Relaxed crystal structures

MgPd5Te (P4/mmm), relaxed in r2SCAN:
{"group": "P4/mmm", "cell": {"a": 4.028, "c": 7.32}, "sites": [["Mg", "1a", 0, 0, 0], ["Pd", "1c", 0.5, 0.5, 0], ["Pd", "4i", 0, 0.5, 0.2618], ["Te", "1d", 0.5, 0.5, 0.5]]}

Pd7Te (Fm-3m), relaxed in r2SCAN:
{"group": "Fm-3m", "cell": {"a": 7.945}, "sites": [["Pd", "4a", 0, 0, 0], ["Pd", "24d", 0, 0.25, 0.25], ["Te", "4b", 0.5, 0.5, 0.5]]}

Pd2GaTe (P21/c), relaxed in r2SCAN:
{"group": "P2_1/c", "cell": {"a": 7.788, "b": 6.671, "c": 5.942, "beta": 99.27}, "sites": [["Pd", "4e", 0.1057, 0.1937, 0.0131], ["Pd", "4e", 0.3065, 0.7, 0.5765], ["Ga", "4e", 0.1034, 0.5624, 0.8317], ["Te", "4e", 0.3551, 0.067, 0.7603]]}

Pd13Te2 (C2/m), relaxed in r2SCAN:
{"group": "C2/m", "cell": {"a": 9.323, "b": 8.373, "c": 6.887, "beta": 118.69}, "sites": [["Pd", "2a", 0, 0, 0], ["Pd", "4i", 0.4009, 0, 0.5992], ["Pd", "4g", 0, 0.331, 0], ["Pd", "8j", 0.1991, 0.3338, 0.7973], ["Pd", "8j", 0.3983, 0.3326, 0.599], ["Te", "4i", 0.2066, 0, 0.8052]]}

Pd2GaTe (Pmmn), relaxed in r2SCAN:
{"group": "Pmmn", "origin": 2, "cell": {"a": 4.067, "b": 5.725, "c": 6.532}, "sites": [["Pd", "4e", 0.25, 0.5076, 0.2189], ["Ga", "2a", 0.25, 0.25, 0.9037], ["Te", "2b", 0.25, 0.75, 0.597]]}

Pd2GaSb (P21/m), no spin, relaxed in r2SCAN:
{"group": "P2_1/m", "cell": {"a": 5.933, "b": 3.815, "c": 6.351, "beta": 89.46}, "sites": [["Pd", "2e", -0.0016, 0.25, 0.2077], ["Pd", "2e", 0.5141, 0.25, 0.3202], ["Ga", "2e", 0.1881, 0.25, 0.5802], ["Sb", "2e", 0.6964, 0.25, 0.904]]}

Pd2GaSe (P21/m), no spin, relaxed in r2SCAN:
{"group": "P2_1/m", "cell": {"a": 5.678, "b": 3.857, "c": 6.323, "beta": 89.32}, "sites": [["Pd", "2e", 0.0034, 0.25, 0.2324], ["Pd", "2e", 0.5123, 0.25, 0.2978], ["Ga", "2e", 0.2117, 0.25, 0.5897], ["Se", "2e", 0.7226, 0.25, 0.9079]]}

PdGa (P213), no spin, relaxed in r2SCAN:
{"group": "P2_13", "cell": {"a": 4.905}, "sites": [["Pd", "4a", 0.1419, 0.1419, 0.1419], ["Ga", "4a", 0.8428, 0.8428, 0.8428]]}
